Relaxed structures from a DFT study of Si on In's site at the intrinsic stacking fault on (111) in InAs (F-43m)

They can include metastable forms, forms that only their symmetry keeps from distorting, and reference structures, such as a clean host or a free molecule. Many lattices were held, and may come from another functional. Learned potentials proposed many of the starting structures, and made any amorphous part.

A periodic cell with the fault and a point defect at one site (96 As, 95 In and 1 Si atoms, charge +1), relaxed in r2SCAN:
192
Lattice="13.0058 -7.5089 0 0 15.0178 0 0 0 28.3332" pbc="T T T"
As 10.832 -3.751 2.64
As 0 0 2.645
As 4.335 0 2.643
As 2.167 3.754 2.643
As 6.509 3.758 2.639
As 2.168 11.256 2.64
As 6.505 -3.756 2.653
As 8.672 -0.002 2.652
As 10.836 3.753 2.652
As 0 7.511 2.653
As 4.335 7.511 2.652
As 8.668 7.507 2.652
In 8.673 -5.009 3.537
In 13 -5.002 3.515
In 6.502 -1.251 3.528
In 10.842 -1.253 3.537
In 4.342 2.506 3.515
In 8.668 2.5 3.537
In 2.168 6.256 3.529
In 6.499 6.256 3.537
In 10.839 6.258 3.528
In -0.001 10.016 3.537
In 4.336 10.015 3.537
In 2.168 13.759 3.515
As 12.996 -5.002 6.175
As 6.504 -1.254 6.188
As 10.846 -1.256 6.2
As 4.344 2.507 6.175
As 8.663 2.495 6.199
As 13.003 2.51 6.2
As 2.167 6.258 6.189
As 6.493 6.253 6.199
As 10.836 6.255 6.189
As 4.337 10.019 6.2
As 8.676 10.004 6.2
As 2.167 13.754 6.175
In 2.168 1.25 6.999
In 4.338 -2.492 7.082
In 8.673 -2.506 7.067
In 6.494 1.241 7.081
In 10.837 1.25 7.076
In 0.012 5.001 7.082
In 4.323 5.001 7.082
In 8.668 5.003 7.066
In 13.003 5.017 7.082
In 2.167 8.762 7.067
In 6.502 8.758 7.076
In 10.847 8.751 7.082
As 4.335 -2.484 9.75
As 8.668 -2.503 9.725
As 2.168 1.25 9.658
As 6.484 1.239 9.75
As 10.837 1.25 9.738
As 4.316 4.993 9.75
As 8.673 5.006 9.724
As 2.167 8.756 9.725
As 6.502 8.758 9.738
As 0 12.534 9.75
As 0.017 4.994 9.75
As 10.856 8.749 9.75
In 6.502 -3.752 10.617
In 10.836 -3.755 10.597
In 0.047 0.025 10.628
In 4.288 0.025 10.629
In 8.666 -0.003 10.617
In 2.167 3.698 10.629
In 6.504 3.754 10.596
In 10.839 3.758 10.618
In 0.003 7.505 10.618
In 4.331 7.503 10.618
In 8.675 7.506 10.618
In 2.168 11.26 10.597
As 6.463 -3.724 13.282
As 10.813 -3.741 13.26
As 8.621 0.017 13.282
As 0.193 0.11 13.347
As 4.141 0.111 13.348
As 2.167 3.529 13.348
As 6.529 3.768 13.26
As 10.878 3.786 13.282
As 0.007 7.457 13.282
As 4.326 7.456 13.282
As 8.719 7.526 13.282
As 2.168 11.233 13.26
In 10.886 -6.216 14.182
In 12.993 -2.566 14.183
In 8.646 -2.491 14.173
Si 2.166 1.249 14.155
In 6.454 1.292 14.182
In 10.837 1.25 14.157
In 4.347 4.941 14.182
In 8.694 5.019 14.174
In 2.167 8.732 14.173
In 6.502 8.758 14.157
In 0.06 12.534 14.182
In 4.275 12.534 14.183
As 2.168 1.252 16.583
As 10.832 -6.249 16.83
As 8.671 -2.503 16.829
As 12.995 -2.5 16.831
As 6.511 1.26 16.829
As 10.838 1.253 16.816
As 4.346 5.009 16.83
As 8.671 5.006 16.83
As 2.168 8.761 16.829
As 6.503 8.76 16.816
As 0.004 12.506 16.83
As 4.332 12.505 16.83
In 0.004 0.003 17.645
In 4.333 0.003 17.643
In 2.169 3.752 17.643
In 6.51 -3.76 17.714
In 10.833 -3.751 17.728
In 8.679 -0.002 17.714
In 13.004 0.009 17.714
In 10.832 3.75 17.714
In 6.508 3.758 17.729
In 4.337 7.518 17.714
In 8.663 7.507 17.714
In 2.168 11.258 17.728
As 0.026 0.016 20.305
As 4.31 0.016 20.303
As 2.168 3.727 20.304
As 10.834 -3.751 20.372
As 8.667 0.007 20.361
As 13.002 -0.004 20.362
As 6.507 3.758 20.373
As 10.845 3.756 20.362
As 4.338 7.504 20.362
As 8.675 7.516 20.362
As 2.168 11.26 20.372
As 6.496 11.264 20.362
In 2.169 -1.248 21.236
In 6.483 -1.239 21.216
In 0.002 2.504 21.236
In 4.334 2.503 21.236
In 2.168 6.236 21.216
In 10.859 6.271 21.217
In 8.665 -5.001 21.254
In 10.832 -1.247 21.254
In 8.677 2.508 21.254
In 6.51 6.262 21.254
In 0.001 10.007 21.254
In 4.335 10.006 21.254
As 8.668 -5.003 23.904
As 2.168 -1.247 23.889
As 6.491 -1.243 23.875
As 10.835 -1.249 23.904
As 0.003 2.503 23.889
As 4.333 2.503 23.889
As 8.673 2.507 23.904
As 2.168 6.245 23.875
As 6.506 6.26 23.904
As 10.851 6.266 23.875
As 0.001 10.01 23.905
As 4.335 10.01 23.905
In 10.84 -6.255 24.78
In 4.334 -2.5 24.78
In 8.659 -2.494 24.776
In 2.168 1.253 24.782
In 6.502 1.254 24.78
In 10.838 1.253 24.792
In 0.001 5.006 24.78
In 4.335 5.006 24.78
In 8.684 5.015 24.776
In 2.168 8.748 24.776
In 6.503 8.762 24.792
In 0.002 12.517 24.78
As 10.838 -6.256 27.436
As 4.336 -2.503 27.436
As 8.664 -2.498 27.433
As 2.168 1.252 27.436
As 6.504 1.253 27.436
As 10.839 1.252 27.446
As 0 5.007 27.436
As 4.336 5.007 27.436
As 8.679 5.011 27.433
As 2.168 8.753 27.433
As 6.503 8.761 27.446
As 0.001 12.516 27.436
In 6.503 -3.753 28.327
In 10.833 -3.75 28.314
In 0 0.001 28.32
In 4.336 0.001 28.319
In 8.67 0.002 28.327
In 2.168 3.756 28.319
In 6.51 3.759 28.313
In 10.84 3.756 28.327
In 0.001 7.509 28.327
In 4.336 7.509 28.327
In 8.672 7.511 28.327
In 2.168 11.258 28.314

A periodic cell with the fault and a point defect at one site (96 As, 95 In and 1 Si atoms, charge +1), relaxed in r2SCAN:
192
Lattice="13.0058 -7.5089 0 0 15.0178 0 0 0 28.3332" pbc="T T T"
In 6.511 -3.758 -0.001
In 6.497 3.751 -0.001
In 0.001 7.517 -0.001
As 0 0 2.644
As 8.67 0 2.64
As 4.335 7.509 2.64
As 6.521 -3.765 2.663
As 10.836 -3.75 2.652
As 4.34 -0.001 2.651
As 6.485 3.744 2.662
As 2.169 3.759 2.651
As 10.835 3.75 2.651
As 0 7.53 2.662
As 8.665 7.508 2.652
As 2.171 11.259 2.651
In 2.17 -1.253 3.513
In 6.51 -1.257 3.526
In 10.84 -1.243 3.526
In 0 2.505 3.514
In 8.662 2.5 3.526
In 2.166 6.266 3.526
In 6.496 6.252 3.526
In 10.836 6.256 3.514
In 4.344 10.009 3.526
In 8.69 -5.017 3.561
In 4.316 2.492 3.56
In 0 10.034 3.56
As 8.707 -5.028 6.235
As 2.179 -1.259 6.178
As 6.518 -1.259 6.186
As 10.836 -1.235 6.186
As -0.001 2.517 6.179
As 4.298 2.482 6.234
As 8.656 2.493 6.185
As 6.487 6.25 6.186
As 10.824 6.249 6.179
As 2.168 6.274 6.185
As 4.349 10.002 6.186
As -0.001 10.054 6.235
In 10.891 -6.289 7.089
In 4.352 -2.513 7.051
In 8.686 -2.509 7.075
In 2.115 1.221 7.088
In 6.49 1.24 7.075
In 10.834 1.267 7.075
In -0.001 5.025 7.051
In 4.319 5.001 7.075
In 8.653 4.996 7.051
In 6.515 8.749 7.076
In 2.17 8.776 7.075
In 0 12.576 7.088
As 4.357 -2.517 9.706
As 8.711 -2.532 9.732
As 13.004 -2.477 9.706
As 6.456 1.229 9.732
As 10.842 1.302 9.732
As 4.292 4.977 9.732
As 8.646 4.992 9.706
As 6.548 8.738 9.732
As 2.162 8.81 9.732
As 11.03 -6.369 9.801
As 1.975 1.14 9.801
As -0.001 12.736 9.801
In 6.526 -3.768 10.616
In 10.896 -3.776 10.634
Si 0 0 10.61
In 4.287 -0.041 10.634
In 8.67 0 10.614
In 2.108 3.733 10.634
In 6.478 3.74 10.616
In 10.826 3.816 10.634
In -0.001 7.536 10.616
In 4.335 7.509 10.614
In 8.718 7.468 10.634
In 2.178 11.324 10.633
As 0 0 13.039
As 6.501 -3.754 13.272
As 10.839 -3.744 13.28
As 4.343 -0.007 13.28
As 8.67 -0.001 13.273
As 10.827 3.75 13.28
As 2.165 3.765 13.28
As 6.503 3.755 13.273
As -0.001 7.507 13.272
As 4.334 7.508 13.273
As 8.662 7.502 13.28
As 2.177 11.259 13.28
In 10.839 -6.259 14.101
In 2.165 1.25 14.101
In -0.001 12.516 14.101
In 4.339 -2.507 14.178
In 8.66 -2.5 14.17
In 10.839 1.24 14.17
In 6.51 1.257 14.17
In -0.001 5.011 14.179
In 4.344 5.009 14.171
In 8.664 5.002 14.179
In 2.165 8.749 14.17
In 6.494 8.766 14.17
As 10.861 -6.27 16.769
As 4.34 -2.505 16.829
As 8.674 -2.504 16.825
As 2.147 1.239 16.769
As 6.502 1.25 16.826
As 10.839 1.254 16.825
As 0.001 5.011 16.829
As 4.334 5.005 16.826
As 8.667 5.004 16.829
As 2.169 8.763 16.825
As 6.506 8.759 16.825
As 0.001 12.54 16.769
In 6.509 -3.757 17.715
In 10.843 -3.768 17.689
In 0.001 0 17.716
In 4.322 0.004 17.689
In 8.672 0 17.714
In 2.165 3.74 17.689
In 6.5 3.752 17.715
In 10.85 3.765 17.689
In 0.001 7.514 17.715
In 4.336 7.509 17.714
In 8.686 7.513 17.689
In 2.158 11.274 17.689
As 10.839 -3.762 20.345
As 4.33 0.005 20.345
As 2.17 3.746 20.345
As 10.847 3.758 20.345
As 8.679 7.514 20.345
As 2.162 11.267 20.345
As 6.503 -3.754 20.365
As 0.001 0 20.364
As 8.672 0 20.364
As 6.505 3.755 20.365
As 0.001 7.508 20.365
As 4.337 7.509 20.364
In 8.673 -5.006 21.244
In 2.172 -1.253 21.244
In 10.839 -1.259 21.24
In 6.498 -1.247 21.24
In 0.002 2.507 21.244
In 4.336 2.503 21.244
In 8.679 2.507 21.24
In 2.169 6.25 21.24
In 6.511 6.262 21.24
In 10.837 6.256 21.244
In 0.002 10.013 21.244
In 4.33 10.016 21.24
As 8.672 -5.006 23.898
As 2.171 -1.252 23.901
As 6.501 -1.25 23.896
As 10.84 -1.255 23.897
As 0.001 2.505 23.901
As 4.336 2.503 23.898
As 8.675 2.505 23.896
As 2.168 6.254 23.896
As 6.508 6.259 23.897
As 10.838 6.257 23.901
As 0.001 10.012 23.898
As 4.334 10.014 23.897
In 10.839 -6.257 24.783
In 4.338 -2.503 24.79
In 8.67 -2.502 24.779
In 10.84 1.25 24.779
In 2.17 1.252 24.783
In 6.506 1.253 24.779
In 0.002 5.007 24.79
In 4.339 5.007 24.779
In 8.671 5.006 24.79
In 2.169 8.759 24.779
In 6.503 8.762 24.779
In 0.002 12.515 24.783
As 10.838 -6.257 27.441
As 8.671 -2.504 27.437
As 2.169 1.252 27.441
As 6.504 1.252 27.437
As 10.84 1.251 27.437
As 4.337 5.005 27.437
As 2.168 8.76 27.437
As 6.504 8.761 27.437
As 0.001 12.514 27.441
As 4.341 -2.506 27.45
As 0.001 5.011 27.45
As 8.667 5.004 27.45
In 10.837 -3.753 28.323
In 0.001 0 28.317
In 4.338 0.002 28.323
In 8.672 0 28.316
In 2.171 3.755 28.323
In 10.84 3.752 28.323
In 4.336 7.509 28.316
In 8.67 7.51 28.323
In 2.169 11.261 28.323

A periodic cell with the fault and a point defect at one site (96 As, 95 In and 1 Si atoms, charge +1), relaxed in r2SCAN:
192
Lattice="13.0058 -7.5089 0 0 15.0178 0 0 0 28.3332" pbc="T T T"
In 8.671 0 0
In 4.335 7.509 0
As 6.495 -3.75 2.638
As 10.838 -3.755 2.64
As 0 0 2.644
As 4.336 0 2.64
As 2.169 3.754 2.64
As 6.511 3.758 2.638
As 10.839 3.753 2.641
As 0 7.499 2.638
As 8.67 7.509 2.64
As 2.168 11.262 2.64
As 8.671 0 2.654
As 4.336 7.508 2.654
In 8.665 -5.003 3.518
In 2.17 -1.253 3.525
In 6.501 -1.251 3.534
In 10.84 -1.254 3.534
In 0 2.504 3.525
In 4.342 2.506 3.518
In 8.673 2.504 3.534
In 2.168 6.255 3.534
In 6.506 6.258 3.534
In 10.837 6.256 3.525
In 0.001 10.005 3.518
In 4.334 10.013 3.534
As 8.664 -5.003 6.177
As 2.17 -1.253 6.182
As 6.503 -1.254 6.193
As 10.841 -1.252 6.193
As 0.001 2.504 6.182
As 4.343 2.506 6.177
As 8.67 2.504 6.193
As 2.166 6.257 6.193
As 6.505 6.255 6.193
As 10.838 6.256 6.182
As 0.001 10.003 6.177
As 4.338 10.013 6.193
In 10.833 -6.254 7.05
In 2.175 1.255 7.05
In 0.001 12.507 7.05
In 4.334 -2.502 7.078
In 8.674 -2.504 7.074
In 6.503 1.249 7.074
In 10.838 1.254 7.074
In 0.001 5.003 7.078
In 4.334 5.005 7.074
In 8.674 5.007 7.078
In 2.17 8.762 7.074
In 6.506 8.758 7.074
As 10.831 -6.253 9.708
As 4.333 -2.502 9.74
As 8.677 -2.506 9.735
As 6.5 1.247 9.735
As 2.177 1.256 9.708
As 10.838 1.257 9.735
As 0.001 5.002 9.74
As 4.331 5.003 9.735
As 8.675 5.007 9.74
As 2.17 8.766 9.735
As 6.509 8.756 9.735
As 0.001 12.505 9.708
In 0.001 -0.001 10.541
In 6.506 -3.756 10.611
In 10.842 -3.764 10.626
In 4.328 0.002 10.626
In 8.672 0 10.617
In 2.167 3.745 10.626
In 6.503 3.753 10.611
In 10.847 3.761 10.627
In 0.002 7.51 10.611
In 4.337 7.508 10.617
In 8.681 7.511 10.626
In 2.162 11.269 10.626
As 0.001 -0.001 13.208
As 6.503 -3.755 13.278
As 10.839 -3.777 13.303
As 4.317 0.01 13.303
As 8.672 0 13.287
As 2.168 3.732 13.303
As 6.504 3.754 13.278
As 10.858 3.765 13.303
As 0.001 7.508 13.278
As 4.336 7.508 13.287
As 8.69 7.52 13.303
As 2.149 11.274 13.303
In 10.887 -6.286 14.18
In 4.334 -2.503 14.152
In 8.671 -2.508 14.166
In 2.12 1.223 14.18
In 6.499 1.253 14.166
In 10.842 1.253 14.167
In 0 5.004 14.152
In 4.335 5.001 14.166
In 8.672 5.006 14.152
In 2.164 8.762 14.167
In 6.507 8.762 14.167
In 0 12.57 14.18
As 4.356 -2.515 16.817
As 8.708 -2.533 16.831
As 6.458 1.235 16.831
As 10.848 1.3 16.831
As 0 5.03 16.817
As 4.299 4.975 16.831
As 8.65 4.994 16.817
As 6.549 8.744 16.831
As 2.16 8.808 16.831
As 11.032 -6.369 16.899
As 1.975 1.14 16.899
As 0.001 12.738 16.899
In 6.526 -3.767 17.718
In 10.892 -3.777 17.727
Si 0.001 0 17.708
In 4.29 -0.034 17.727
In 8.672 0.001 17.702
In 2.115 3.732 17.727
In 6.482 3.742 17.718
In 10.833 3.813 17.727
In 0.001 7.534 17.718
In 4.337 7.509 17.702
In 8.718 7.475 17.727
In 2.175 11.321 17.727
As -0.001 0.001 20.121
As 6.5 -3.753 20.366
As 10.826 -3.752 20.367
As 4.342 0.009 20.367
As 8.67 0 20.353
As 10.842 3.744 20.367
As 2.178 3.757 20.367
As 6.505 3.756 20.366
As -0.001 7.507 20.366
As 4.335 7.509 20.353
As 8.663 7.518 20.367
As 2.163 11.253 20.367
In 2.166 -1.25 21.182
In -0.001 2.502 21.182
In 10.839 6.259 21.182
In 8.662 -5.001 21.262
In 6.51 -1.252 21.252
In 10.835 -1.244 21.253
In 4.343 2.508 21.262
In 8.665 2.497 21.253
In 2.17 6.265 21.253
In 6.495 6.256 21.253
In 0 10.003 21.263
In 4.34 10.006 21.252
As 2.14 -1.236 23.843
As -0.001 2.473 23.843
As 10.864 6.273 23.843
As 8.666 -5.004 23.909
As 10.834 -1.257 23.901
As 6.498 -1.245 23.901
As 4.338 2.505 23.909
As 8.677 2.503 23.901
As 2.17 6.252 23.901
As 6.506 6.263 23.901
As -0.001 10.008 23.909
As 4.328 10.012 23.901
In 10.839 -6.258 24.776
In 4.314 -2.49 24.754
In 8.664 -2.5 24.793
In 10.839 1.245 24.793
In 2.166 1.251 24.775
In 6.508 1.256 24.793
In 0 4.982 24.754
In 4.341 5.009 24.793
In 8.691 5.019 24.755
In 2.166 8.754 24.793
In 6.497 8.765 24.793
In 0 12.517 24.776
As 10.84 -6.259 27.428
As 4.322 -2.496 27.413
As 8.667 -2.502 27.443
As 2.165 1.25 27.428
As 10.838 1.247 27.443
As 6.506 1.254 27.443
As 0 4.991 27.413
As 4.339 5.007 27.443
As 8.683 5.013 27.413
As 2.167 8.756 27.443
As 6.5 8.763 27.443
As 0 12.518 27.428
In 10.838 -3.756 28.318
In 6.49 -3.747 28.314
In 0 0 28.322
In 4.334 0.001 28.318
In 2.168 3.753 28.318
In 6.516 3.762 28.314
In 10.84 3.755 28.318
In 0 7.494 28.314
In 8.672 7.51 28.318
In 2.166 11.264 28.318

A periodic cell with the fault and a point defect at one site (96 As, 95 In and 1 Si atoms, charge +1), relaxed in r2SCAN:
192
Lattice="13.0058 -7.5089 0 0 15.0178 0 0 0 28.3332" pbc="T T T"
In 10.829 -3.75 0.006
In 8.679 -0.004 -0.002
In 10.832 3.748 -0.002
In 6.512 3.759 0.007
In -0.001 7.516 -0.001
In 4.336 7.517 -0.002
In 8.663 7.505 -0.002
In 2.168 11.252 0.006
In 6.509 11.257 -0.001
As 0.025 0.014 2.59
As 4.309 0.014 2.589
As 8.667 0.004 2.645
As 13.003 -0.006 2.646
As 2.167 3.724 2.588
As 10.844 3.754 2.645
As 4.337 7.503 2.645
As 8.674 7.513 2.645
As 6.497 11.263 2.646
As 10.835 -3.754 2.652
As 6.506 3.755 2.653
As 2.167 11.259 2.652
In 8.666 -5.003 3.537
In 2.168 -1.25 3.52
In 10.833 -1.25 3.537
In 6.483 -1.24 3.5
In 0.002 2.502 3.52
In 4.333 2.501 3.52
In 8.675 2.506 3.537
In 2.168 6.233 3.5
In 6.508 6.259 3.537
In 10.858 6.268 3.501
In 0.001 10.006 3.537
In 4.334 10.006 3.537
As 8.668 -5.005 6.188
As 10.836 -1.25 6.188
As 2.168 -1.249 6.174
As 6.492 -1.245 6.159
As 0.002 2.501 6.173
As 4.333 2.501 6.173
As 8.673 2.504 6.188
As 2.168 6.244 6.159
As 6.505 6.258 6.188
As 10.849 6.263 6.16
As 0 10.009 6.188
As 4.335 10.009 6.188
In 10.84 -6.257 7.063
In 4.334 -2.502 7.064
In 8.66 -2.496 7.059
In 2.168 1.251 7.067
In 6.501 1.252 7.063
In 10.838 1.252 7.076
In 0.001 5.004 7.063
In 4.335 5.004 7.063
In 8.682 5.012 7.059
In 2.168 8.747 7.059
In 6.503 8.76 7.076
In 0.002 12.516 7.064
As 10.839 -6.258 9.718
As 4.336 -2.502 9.719
As 8.666 -2.5 9.715
As 2.168 1.252 9.721
As 6.503 1.251 9.718
As 10.838 1.252 9.73
As 0.001 5.006 9.718
As 4.335 5.006 9.718
As 8.675 5.009 9.715
As 2.168 8.755 9.715
As 6.503 8.761 9.73
As 0 12.516 9.718
In 6.504 -3.752 10.614
In 10.836 -3.753 10.601
In 0 0 10.61
In 4.336 0 10.61
In 8.669 -0.001 10.613
In 2.168 3.755 10.61
In 6.506 3.756 10.602
In 10.838 3.757 10.613
In 0.002 7.508 10.614
In 4.334 7.508 10.613
In 8.673 7.508 10.613
In 2.168 11.261 10.601
As 6.506 -3.751 13.28
As 10.839 -3.755 13.267
As -0.001 0 13.275
As 4.337 0 13.275
As 8.669 -0.004 13.279
As 2.168 3.757 13.275
As 6.502 3.754 13.269
As 10.835 3.758 13.279
As 0.004 7.51 13.279
As 4.331 7.51 13.279
As 8.672 7.505 13.279
As 2.168 11.265 13.268
In 10.837 -6.255 14.16
In 8.678 -2.507 14.17
In 13.003 -2.504 14.16
In 2.168 1.252 14.154
In 6.503 1.254 14.161
In 10.838 1.252 14.156
In 4.337 5.006 14.161
In 8.664 5.002 14.171
In 2.168 8.769 14.17
In 6.503 8.76 14.156
In 0.002 12.513 14.16
In 4.333 12.514 14.161
As 4.34 -2.505 16.829
As 8.69 -2.514 16.841
As 2.169 1.252 16.822
As 6.508 1.251 16.83
As 10.839 1.252 16.821
As 0 5.011 16.829
As 4.337 5.011 16.829
As 8.653 4.996 16.841
As 13.003 5.003 16.829
As 2.168 8.783 16.841
As 6.504 8.761 16.821
As 10.835 8.76 16.829
In 6.512 -3.756 17.704
In 10.86 -3.765 17.737
In 0 0 17.691
In 4.338 0 17.692
In 8.678 -0.006 17.704
In 6.485 3.744 17.737
In 2.169 3.757 17.692
In 10.831 3.753 17.703
In 0.003 7.518 17.703
In 4.334 7.518 17.703
In 8.666 7.504 17.703
In 2.169 11.287 17.737
As 6.517 -3.762 20.363
As 10.877 -3.776 20.41
As 4.349 -0.006 20.356
As 8.685 -0.008 20.363
As 6.468 3.734 20.411
As 10.826 3.747 20.363
As 2.169 3.769 20.356
As 0.001 7.525 20.363
As 4.336 7.524 20.363
As 8.659 7.502 20.362
As 12.993 7.501 20.356
As 2.169 11.307 20.411
In 6.52 -1.26 21.234
In 10.854 -1.256 21.249
In 8.661 2.493 21.249
In 10.823 6.248 21.234
In 2.169 6.276 21.234
In 6.49 6.253 21.249
In -0.001 10.028 21.249
In 4.339 10.027 21.249
In 8.684 10.003 21.249
In 2.169 -1.189 21.266
In 0.055 2.472 21.265
In 4.284 2.473 21.267
As 8.716 -5.026 23.906
As 6.523 -1.263 23.891
As 10.877 -1.28 23.906
As 8.627 2.483 23.907
As 6.465 6.229 23.907
As 10.819 6.246 23.891
As 2.168 6.28 23.891
As 0.006 10.06 23.907
As 4.331 10.059 23.907
As 2.168 -1.031 23.98
As 0.192 2.392 23.979
As 4.146 2.393 23.98
In 8.694 -2.517 24.789
In 4.342 -2.447 24.806
In 6.458 1.217 24.806
Si 2.169 1.251 24.787
In 10.839 1.252 24.784
In 0.053 4.983 24.806
In 4.284 4.984 24.806
In 8.648 4.992 24.79
In 13 5.064 24.806
In 10.886 8.726 24.806
In 2.168 8.787 24.79
In 6.504 8.76 24.784
As 2.167 1.25 27.202
As 10.831 -6.251 27.446
As 8.668 -2.503 27.439
As 12.995 -2.501 27.446
As 6.511 1.258 27.446
As 10.838 1.25 27.434
As 4.346 5.008 27.446
As 8.672 5.006 27.44
As 2.167 8.757 27.44
As 6.503 8.76 27.434
As 0.003 12.504 27.446
As 4.332 12.503 27.446
In 0.001 0 28.263
In 4.334 0 28.261
In 2.168 3.752 28.261

A periodic cell with the fault and a point defect at one site (96 As, 95 In and 1 Si atoms, charge +1), relaxed in r2SCAN:
192
Lattice="13.0058 -7.5089 0 0 15.0178 0 0 0 28.3332" pbc="T T T"
In 10.891 -3.776 0.012
In 4.289 -0.034 0.012
In 2.115 3.733 0.012
In 10.831 3.813 0.012
In 8.717 7.475 0.013
In 2.175 11.321 0.012
As 0 0 2.409
As 6.502 -3.753 2.647
As 8.67 0.001 2.641
As 6.504 3.756 2.647
As 0 7.508 2.647
As 4.335 7.509 2.641
As 10.828 -3.75 2.652
As 4.343 0.008 2.652
As 10.84 3.744 2.652
As 2.178 3.758 2.652
As 8.662 7.517 2.653
As 2.165 11.253 2.652
In 8.663 -5.001 3.546
In 2.167 -1.251 3.468
In 6.511 -1.254 3.538
In 10.837 -1.242 3.538
In 0 2.503 3.468
In 4.343 2.508 3.546
In 8.664 2.498 3.538
In 2.169 6.267 3.538
In 6.495 6.255 3.538
In 10.838 6.258 3.469
In 0 10.003 3.546
In 4.342 10.007 3.538
As 2.142 -1.236 6.129
As 0 2.474 6.129
As 10.864 6.273 6.13
As 8.668 -5.004 6.192
As 10.836 -1.256 6.186
As 6.5 -1.247 6.186
As 4.338 2.505 6.192
As 8.676 2.504 6.186
As 2.17 6.253 6.186
As 6.506 6.262 6.186
As 0 10.01 6.192
As 4.33 10.013 6.186
In 4.315 -2.49 7.041
In 0 4.983 7.041
In 8.691 5.018 7.041
In 10.84 -6.258 7.061
In 8.666 -2.501 7.076
In 10.839 1.247 7.076
In 2.166 1.251 7.061
In 6.507 1.255 7.076
In 4.34 5.008 7.076
In 2.167 8.756 7.076
In 6.499 8.764 7.076
In 0 12.518 7.061
As 10.841 -6.259 9.713
As 4.325 -2.497 9.699
As 8.669 -2.502 9.725
As 2.165 1.25 9.713
As 6.504 1.253 9.725
As 10.838 1.251 9.725
As 0 4.994 9.699
As 4.337 5.007 9.725
As 8.681 5.012 9.699
As 2.167 8.76 9.725
As 6.502 8.762 9.725
As 0 12.518 9.713
In 10.84 -3.756 10.608
In 6.493 -3.748 10.602
In 0 0.001 10.611
In 4.333 0 10.608
In 8.671 0.001 10.616
In 2.167 3.753 10.608
In 6.513 3.761 10.602
In 10.84 3.757 10.608
In 0 7.498 10.602
In 4.336 7.509 10.616
In 8.673 7.509 10.608
In 2.167 11.266 10.608
As 6.498 -3.752 13.266
As 10.84 -3.754 13.271
As 0 0 13.273
As 4.334 -0.002 13.271
As 8.67 0 13.276
As 2.165 3.755 13.271
As 6.507 3.757 13.266
As 10.837 3.756 13.271
As 0 7.504 13.266
As 4.335 7.509 13.276
As 8.671 7.507 13.271
As 2.168 11.265 13.271
In 10.837 -6.257 14.159
In 4.335 -2.503 14.168
In 8.668 -2.506 14.156
In 2.168 1.252 14.159
In 6.501 1.254 14.156
In 10.84 1.251 14.156
In -0.001 5.006 14.168
In 4.336 5.003 14.156
In 8.669 5.006 14.168
In 2.164 8.76 14.156
In 6.504 8.763 14.156
In -0.001 12.514 14.159
As 10.837 -6.256 16.824
As 4.34 -2.505 16.834
As 8.671 -2.504 16.821
As 2.169 1.253 16.824
As 6.502 1.253 16.821
As 10.839 1.253 16.821
As 0 5.012 16.834
As 4.335 5.005 16.821
As 8.666 5.004 16.834
As 2.167 8.762 16.821
As 6.504 8.761 16.821
As 0 12.514 16.824
In 6.511 -3.758 17.715
In 10.837 -3.753 17.707
In 0 0.001 17.7
In 4.337 0.002 17.706
In 8.671 0.001 17.698
In 2.17 3.755 17.706
In 6.496 3.751 17.715
In 10.839 3.754 17.706
In 0.001 7.518 17.715
In 4.336 7.51 17.698
In 8.67 7.511 17.707
In 2.168 11.262 17.706
As 6.521 -3.765 20.378
As 10.837 -3.749 20.367
As 0 0 20.36
As 4.34 -0.001 20.367
As 8.67 0 20.356
As 6.484 3.744 20.378
As 2.169 3.759 20.367
As 10.835 3.752 20.367
As 0 7.531 20.378
As 4.335 7.509 20.356
As 8.666 7.508 20.367
As 2.171 11.26 20.367
In 2.169 -1.252 21.23
In 6.51 -1.257 21.241
In 10.84 -1.242 21.241
In 0 2.506 21.23
In 8.662 2.501 21.241
In 2.166 6.267 21.241
In 6.496 6.252 21.242
In 10.837 6.257 21.23
In 4.344 10.01 21.241
In 8.69 -5.017 21.275
In 4.316 2.492 21.275
In 0 10.035 21.275
As 2.18 -1.258 23.896
As 6.516 -1.258 23.902
As 10.838 -1.236 23.902
As 0 2.518 23.896
As 4.298 2.482 23.95
As 8.658 2.496 23.902
As 2.168 6.273 23.902
As 6.49 6.251 23.902
As 10.825 6.251 23.896
As 4.348 10.005 23.902
As 0 10.055 23.95
As 8.707 -5.027 23.95
In 10.892 -6.287 24.807
In 4.351 -2.511 24.773
In 8.685 -2.507 24.789
In 2.114 1.221 24.806
In 6.492 1.242 24.789
In 10.835 1.267 24.789
In 0 5.025 24.773
In 4.321 5.002 24.789
In 8.655 4.998 24.773
In 2.171 8.776 24.789
In 6.514 8.751 24.789
In 0 12.577 24.806
As 4.355 -2.514 27.429
As 8.709 -2.53 27.446
As 6.459 1.232 27.446
As 10.843 1.3 27.446
As 0 5.03 27.43
As 4.296 4.978 27.446
As 8.65 4.995 27.43
As 6.547 8.742 27.446
As 2.163 8.808 27.446
As 11.029 -6.367 27.521
As 1.977 1.142 27.52
As 0 12.736 27.52
In 6.526 -3.767 28.33
Si 0 0.001 28.326
In 8.671 0.002 28.324
In 6.479 3.742 28.33
In 0 7.536 28.33
In 4.336 7.51 28.324
